Relaxed surfaces of SrIr2Si2 (I4/mmm)

Miller indices refer to the conventional cell with roughly a = 4.1 Å, c = 10.5 Å. A slab's termination, or an adsorbate's site, needn't be the most stable one. Unless it was free, the lattice is the bulk crystal's, which may come from another functional.

A (001) slab (8 Ir, 8 Si and 4 Sr atoms), relaxed in RPBE:
20
Lattice="5.9028 0 0 0 5.9028 0 0 0 26.0001" pbc="T T F"
Sr 0 0 7.827
Si 2.951 0 9.13
Si 0 2.951 9.13
Ir 1.484 1.484 10.366
Ir 4.419 1.484 10.366
Ir 1.484 4.419 10.366
Ir 4.419 4.419 10.366
Si 0 0 11.557
Si 2.951 2.951 11.585
Sr 2.951 0 13
Sr 0 2.951 13
Si 0 0 14.415
Si 2.951 2.951 14.443
Ir 1.467 1.467 15.635
Ir 4.436 1.467 15.635
Ir 1.467 4.436 15.635
Ir 4.436 4.436 15.635
Si 2.951 0 16.87
Si 0 2.951 16.87
Sr 2.951 2.951 18.173

A (001) slab with H added as an adsorbate (1 H, 8 Ir, 8 Si and 4 Sr atoms), relaxed in RPBE with the first 13 atoms held:
21
Lattice="5.9028 0 0 0 5.9028 0 0 0 26.0001" pbc="T T F"
Sr 0 0 6.577
Si 2.951 0 7.88
Si 0 2.951 7.88
Ir 1.484 1.484 9.116
Ir 4.419 1.484 9.116
Ir 1.484 4.419 9.116
Ir 4.419 4.419 9.116
Si 0 0 10.307
Si 2.951 2.951 10.335
Sr 2.951 0 11.75
Sr 0 2.951 11.75
Si 0 0 13.165
Si 2.951 2.951 13.193
Ir 1.469 1.47 14.401
Ir 4.433 1.469 14.4
Ir 1.469 4.433 14.401
Ir 4.433 4.433 14.4
Si 2.952 0 15.644
Si 0 2.951 15.581
Sr 2.952 2.951 16.935
H 0.004 2.951 17.184

A (001) slab with OH added as an adsorbate (1 H, 8 Ir, 1 O, 8 Si and 4 Sr atoms), relaxed in RPBE with the first 13 atoms held:
22
Lattice="5.9028 0 0 0 5.9028 0 0 0 26.0001" pbc="T T F"
Sr 0 0 6.577
Si 2.951 0 7.88
Si 0 2.951 7.88
Ir 1.484 1.484 9.116
Ir 4.419 1.484 9.116
Ir 1.484 4.419 9.116
Ir 4.419 4.419 9.116
Si 0 0 10.307
Si 2.951 2.951 10.335
Sr 2.951 0 11.75
Sr 0 2.951 11.75
Si 0 0 13.165
Si 2.951 2.951 13.193
Ir 1.472 1.466 14.39
Ir 4.431 1.466 14.389
Ir 1.469 4.43 14.415
Ir 4.434 4.43 14.414
Si 5.902 2.943 15.551
Si 2.952 0.012 15.653
Sr 2.952 2.993 16.973
O 5.897 2.739 17.363
H 5.898 1.766 17.469

A (001) slab with OH added as an adsorbate (1 H, 8 Ir, 1 O, 8 Si and 4 Sr atoms), relaxed in RPBE with the first 13 atoms held:
22
Lattice="5.9028 0 0 0 5.9028 0 0 0 26.0001" pbc="T T F"
Sr 0 0 6.577
Si 2.951 0 7.88
Si 0 2.951 7.88
Ir 1.484 1.484 9.116
Ir 4.419 1.484 9.116
Ir 1.484 4.419 9.116
Ir 4.419 4.419 9.116
Si 0 0 10.307
Si 2.951 2.951 10.335
Sr 2.951 0 11.75
Sr 0 2.951 11.75
Si 0 0 13.165
Si 2.951 2.951 13.193
Ir 1.46 1.476 14.411
Ir 4.433 1.471 14.388
Ir 1.46 4.427 14.411
Ir 4.433 4.432 14.388
Si 2.943 0 15.628
Si 0.002 2.951 15.579
Sr 3.057 2.951 16.958
O 5.512 2.951 17.361
H 0.274 2.951 18.067

A (001) slab with C added as an adsorbate (1 C, 8 Ir, 8 Si and 4 Sr atoms), relaxed in RPBE with the first 13 atoms held:
21
Lattice="5.9028 0 0 0 5.9028 0 0 0 26.0001" pbc="T T F"
Sr 0 0 6.577
Si 2.951 0 7.88
Si 0 2.951 7.88
Ir 1.484 1.484 9.116
Ir 4.419 1.484 9.116
Ir 1.484 4.419 9.116
Ir 4.419 4.419 9.116
Si 0 0 10.307
Si 2.951 2.951 10.335
Sr 2.951 0 11.75
Sr 0 2.951 11.75
Si 0 0 13.165
Si 2.951 2.951 13.193
Ir 1.465 1.477 14.352
Ir 4.437 1.478 14.351
Ir 1.465 4.426 14.352
Ir 4.437 4.425 14.351
Si 2.953 0 15.529
Si 0 2.951 15.649
Sr 2.953 2.951 17.244
C 0.002 2.951 17.43
